Relaxed structures from a DFT study of these cases:
- dicarbonyl(cyclopentadienyl)(ethyl)ruthenium adsorbed on amorphous WO3 with 4.1 OH per nm² (a model of tungsten's native oxide)
- the reaction O-H* + RuCpEt(CO)2 → O-Ru(C5H5)(CO)2* + C2H6 (RuCpEt(CO)2 = dicarbonyl(cyclopentadienyl)(ethyl)ruthenium) on amorphous WO3 with 4.1 OH per nm² (a model of tungsten's native oxide)
- the reaction RuCpEt(CO)2 → Ru(C5H5)(CO)2* + Et* (RuCpEt(CO)2 = dicarbonyl(cyclopentadienyl)(ethyl)ruthenium) on amorphous WO3 with 4.1 OH per nm² (a model of tungsten's native oxide)
- the reaction RuCpEt(CO)2 → Ru(C5H5)Et(CO)* + CO (RuCpEt(CO)2 = dicarbonyl(cyclopentadienyl)(ethyl)ruthenium) on amorphous WO3 with 4.1 OH per nm² (a model of tungsten's native oxide)

They can include metastable forms and reference structures, such as a clean host or a free molecule. Learned potentials proposed many of the starting structures, and made any amorphous part.

A slab (C8H16O76RuW24), relaxed in r2SCAN+rVV10 with the first 41 atoms held:
125
Lattice="13 0 0 -6.5 11.2583 0 0 0 32.5" pbc="T T F"
O 9.265 6.312 6
O 4.03 7.802 6.834
O 5.082 1.396 6.901
O 6.802 7.093 6.996
W 8.525 6.497 7.505
O 9.619 2.319 7.848
W 5.19 7.299 7.954
O -4.59 11.031 8.09
O 8.461 4.839 8.161
O -3.351 7.589 8.39
W 5.209 1.922 8.495
O -0.436 8.037 8.541
O 4.078 3.421 8.591
O 6.772 2.964 8.651
O 0 2.267 8.779
O 4.562 5.848 8.786
O 1.914 5.646 9.039
W 8.707 3.062 9.056
O 5.324 8.605 9.173
O 6.236 0.538 9.312
O -2.498 9.728 9.434
O 3.776 1.086 9.534
O 7.17 6.813 9.628
W -1.751 8.041 9.59
W 3.144 4.679 9.686
W -3.952 10.958 9.659
O -5.116 9.355 10.006
O -2.032 6.262 10.066
O 8.383 1.628 10.191
O 9.856 3.882 10.182
O 2.038 3.284 10.321
W 0.402 2.379 10.408
O 1.269 0.734 10.642
W 6.707 8.163 10.662
O -0.513 4.042 10.75
W 7.045 0.512 11.014
O 11.819 1.503 11.228
O 2.555 7.682 11.188
O 1.342 10.29 11.179
O 3.686 5.254 11.291
O -0.996 8.367 11.286
O 5.701 9.826 11.375
W -1.935 4.937 11.46
O 5.255 7.293 11.63
O 5.367 0.196 11.736
O -3.506 10.404 11.776
O 9.23 5.722 11.975
O 7.716 7.853 12.196
W 5.09 11.249 12.217
O -0.999 6.108 12.44
W 3.578 7.043 12.367
O 7.252 1.651 12.524
O 3.226 1.69 12.657
O 3.433 11.007 12.684
O 10.631 3.762 12.805
W 3.882 0.147 12.945
O 0.597 2.844 12.956
W -0.721 8.169 13.172
O -2.725 7.723 13.316
W 8.779 6.765 13.354
O 0.998 8.669 13.385
O 2.374 5.991 13.482
O 3.568 8.451 13.576
O 12.515 0.091 13.719
O -1.371 9.71 13.654
O 7.232 5.856 14.026
O 4.646 5.853 14.109
O 5.299 0.922 14.239
W 6.788 1.893 14.334
O 8.613 2.903 14.329
O 6.061 3.478 14.368
O 7.942 0.01 14.47
W 2.399 9.773 14.476
O -3.69 10.887 14.526
W 0.699 3.26 14.633
O 9.693 5.501 14.562
W 10.144 3.684 14.746
O 2.577 3.5 14.806
O -0.65 7.162 14.821
O -0.939 4.064 14.89
O 8.278 8.138 14.864
H -1.446 6.625 14.969
O 10.843 1.859 15.051
W 3.08 5.32 15.119
O 3.971 10.443 15.303
W 6.098 5.487 15.445
H 0.459 5.832 15.412
O 0.394 1.791 15.612
O 1.089 5.087 15.555
W -4.587 9.745 15.619
W 11.814 0.448 15.7
O 1.801 8.986 15.891
O 6.766 10.391 16.049
O 7.079 1.849 16.226
O 4.453 4.693 16.19
O 2.891 6.758 16.233
H 2.293 7.561 16.195
O 6.123 6.97 16.272
H 7.163 3.507 16.607
O 9.898 3.854 16.601
O 7.174 4.499 16.619
H 7.692 1.254 16.689
H 9.172 4.392 16.952
O -3.705 9.562 17.062
O 11.426 0.553 17.399
H 4.535 8.49 17.528
H 2.129 11.19 17.606
H 9.141 1.602 18.001
C 8.89 0.622 18.422
C 4.44 8.854 18.541
H 2.242 8.914 18.844
H 6.852 1.136 18.983
Ru 4.257 11.091 19.101
C 3.235 9.065 19.241
H 6.578 9.145 19.154
C 7.766 0.728 19.433
C 5.53 9.202 19.404
H 1.004 11.014 19.853
C 10.936 1.366 20.104
H 8.039 1.383 20.262
C 3.549 9.589 20.534
C 4.982 9.651 20.63
O 11.019 2.292 20.788
H 2.848 9.818 21.32
H 5.539 9.984 21.492

A slab (C7H10O77RuW24), relaxed in r2SCAN+rVV10 with the first 41 atoms held:
119
Lattice="13 0 0 -6.5 11.2583 0 0 0 32.5" pbc="T T F"
O 9.265 6.312 6
O 4.03 7.802 6.834
O 5.082 1.396 6.901
O 6.802 7.093 6.996
W 8.525 6.497 7.505
O 9.619 2.319 7.848
W 5.19 7.299 7.954
O -4.59 11.031 8.09
O 8.461 4.839 8.161
O -3.351 7.589 8.39
W 5.209 1.922 8.495
O -0.436 8.037 8.542
O 4.078 3.421 8.591
O 6.772 2.964 8.651
O 0 2.267 8.779
O 4.562 5.848 8.786
O 1.914 5.646 9.039
W 8.707 3.062 9.056
O 5.324 8.605 9.173
O 6.236 0.538 9.312
O -2.498 9.728 9.434
O 3.776 1.086 9.534
O 7.17 6.813 9.628
W -1.751 8.041 9.59
W 3.144 4.679 9.686
W -3.952 10.958 9.659
O -5.116 9.355 10.006
O -2.032 6.262 10.066
O 8.383 1.628 10.191
O 9.856 3.882 10.182
O 2.038 3.284 10.321
W 0.402 2.379 10.408
O 1.269 0.734 10.642
W 6.707 8.163 10.662
O -0.513 4.042 10.75
W 7.045 0.512 11.014
O 11.819 1.503 11.228
O 2.555 7.682 11.188
O 1.342 10.29 11.179
O 3.686 5.254 11.292
O -0.996 8.367 11.286
O 5.686 9.827 11.337
W -1.935 4.926 11.462
O 5.256 7.29 11.633
O 5.372 0.182 11.74
O -3.504 10.404 11.777
O 9.21 5.725 11.97
O 7.706 7.86 12.203
W 5.113 11.238 12.225
O -1.009 6.114 12.443
W 3.579 7.036 12.363
O 7.24 1.659 12.522
O 3.245 1.694 12.644
O 3.461 10.968 12.728
O 10.631 3.762 12.783
W 3.883 0.148 12.947
O 0.634 2.848 12.899
W -0.728 8.162 13.165
W 8.767 6.762 13.345
O -2.741 7.725 13.325
O 0.992 8.665 13.383
O 2.384 5.989 13.482
O 3.571 8.442 13.583
O -1.378 9.698 13.664
O 6.097 11.257 13.68
O 4.658 5.849 14.126
O 7.242 5.851 14.053
O 5.304 0.913 14.238
W 6.797 1.887 14.337
O 8.6 2.882 14.361
O 6.062 3.466 14.408
W 2.409 9.769 14.457
O -3.717 10.905 14.519
O 1.439 11.257 14.45
W 0.708 3.258 14.58
O 9.706 5.504 14.566
O 10.906 1.79 14.777
O 2.588 3.502 14.786
W 10.135 3.684 14.767
O -0.919 4.066 14.84
O -0.666 7.134 14.816
H -1.415 6.514 14.857
O 8.235 8.176 14.859
W 3.09 5.314 15.124
O 3.968 10.457 15.343
H 0.474 5.831 15.366
O 0.413 1.773 15.529
O 1.094 5.083 15.535
W 6.103 5.466 15.472
W -4.644 9.786 15.608
W 11.768 0.491 15.709
O 1.815 8.994 15.876
O 6.72 10.446 16.091
O 7.094 1.779 16.242
O 4.449 4.684 16.21
O 2.887 6.746 16.244
H 2.318 7.566 16.202
O 6.146 6.936 16.322
O 10.056 3.73 16.533
H 7.613 1.054 16.605
H 7.273 3.512 16.628
O 7.185 4.491 16.64
H 9.143 6.644 16.737
O -3.739 9.578 17.035
O 11.397 0.921 17.312
H -1.282 7.165 17.273
C -3.38 6.534 17.7
C -2.006 6.76 17.965
O 0.425 3.494 18.231
C -0.66 3.854 18.228
Ru -2.402 4.554 18.322
C 8.988 6.043 18.868
H 7.945 5.785 18.955
C 10.007 3.036 19.262
C -1.774 6.402 19.336
O 9.627 2.169 19.902
C -3.009 5.963 19.893
H -0.834 6.477 19.86
H -3.165 5.647 20.913

A slab (C9H16O77RuW24), relaxed in r2SCAN+rVV10 with the first 41 atoms held:
127
Lattice="13 0 0 -6.5 11.2583 0 0 0 32.5" pbc="T T F"
O 9.265 6.312 6
O 4.03 7.802 6.834
O 5.083 1.396 6.901
O 6.802 7.093 6.996
W 8.525 6.497 7.505
O 9.619 2.319 7.848
W 5.19 7.299 7.954
O -4.59 11.031 8.09
O 8.461 4.839 8.161
O -3.351 7.589 8.39
W 5.209 1.922 8.495
O -0.436 8.037 8.541
O 4.078 3.421 8.591
O 6.772 2.964 8.651
O 0 2.267 8.779
O 4.562 5.848 8.786
O 1.914 5.646 9.039
W 8.707 3.062 9.056
O 5.324 8.605 9.173
O 6.236 0.538 9.312
O -2.498 9.727 9.434
O 3.776 1.086 9.534
O 7.17 6.813 9.628
W -1.751 8.041 9.59
W 3.143 4.679 9.686
W -3.952 10.958 9.659
O -5.116 9.355 10.006
O -2.032 6.262 10.066
O 8.383 1.628 10.191
O 9.856 3.882 10.182
O 2.038 3.284 10.321
W 0.402 2.379 10.408
O 1.269 0.734 10.642
W 6.707 8.163 10.662
O -0.513 4.042 10.75
W 7.045 0.512 11.014
O 11.819 1.503 11.228
O 2.555 7.682 11.188
O 1.342 10.29 11.179
O 3.686 5.254 11.291
O -0.996 8.367 11.286
O 5.693 9.836 11.316
W -1.932 4.937 11.451
O 5.277 7.299 11.646
O 5.377 0.183 11.746
O -3.501 10.403 11.779
O 9.248 5.732 12.028
O 7.763 7.874 12.179
W 5.136 11.236 12.229
O -1.003 6.11 12.441
W 3.577 7.036 12.367
O 7.241 1.671 12.514
O 3.251 1.687 12.658
O 3.486 10.956 12.722
O 0.649 2.85 12.844
O 10.634 3.736 12.774
W 3.885 0.138 12.958
W -0.714 8.152 13.18
W 8.74 6.799 13.365
O 1.002 8.67 13.373
O 2.384 5.992 13.459
O -2.71 7.675 13.451
O 3.578 8.441 13.586
O -1.378 9.69 13.647
O 6.143 11.205 13.675
O 7.25 5.859 14.033
O 4.666 5.83 14.099
O 5.316 0.908 14.251
W 6.808 1.883 14.332
O 8.631 2.881 14.331
O 7.956 0.007 14.423
O 6.078 3.462 14.408
W 0.727 3.273 14.526
W 2.41 9.768 14.455
O -3.691 10.892 14.534
O 9.679 5.444 14.645
O 10.961 1.76 14.651
O 2.613 3.508 14.726
W 10.159 3.701 14.696
O -0.899 4.081 14.779
O -0.564 7.169 14.842
O 8.144 8.223 14.78
W 3.106 5.314 15.112
H -1.382 6.705 15.078
O 3.979 10.462 15.347
H 0.499 5.819 15.406
O 0.448 1.791 15.47
O 1.124 5.066 15.526
W 6.108 5.473 15.476
W -4.658 9.786 15.614
W 11.781 0.496 15.652
O 1.806 9.031 15.882
O 6.726 10.49 16.134
O 7.146 1.785 16.23
O 4.461 4.687 16.207
O 2.912 6.787 16.159
O 6.113 6.966 16.276
H 2.285 7.546 16.261
H 3.044 1.823 16.43
O 10.163 3.483 16.541
H 7.704 1.087 16.587
H 7.347 3.557 16.644
O 7.23 4.53 16.604
O -3.746 9.443 16.999
H 10.586 2.775 17.065
O 11.38 1.076 17.216
C 3.039 1.342 17.396
H 5.183 0.836 17.679
H 0.881 1.41 18.038
H 5.504 3.286 18.044
C 4.172 0.799 18.054
C 1.898 1.118 18.245
O 2.01 5.101 18.595
C 2.556 4.131 18.904
H 4.876 5.52 18.959
C 5.294 3.394 19.109
C 3.759 0.262 19.298
Ru 3.345 2.52 19.325
C 2.344 0.454 19.408
H 6.539 5.141 19.39
C 5.498 4.833 19.538
H 5.971 2.73 19.655
H -2.11 11.022 20.017
H 1.727 0.146 20.237
H 5.259 4.985 20.593
C 3.407 2.971 21.119
O 3.434 3.227 22.241
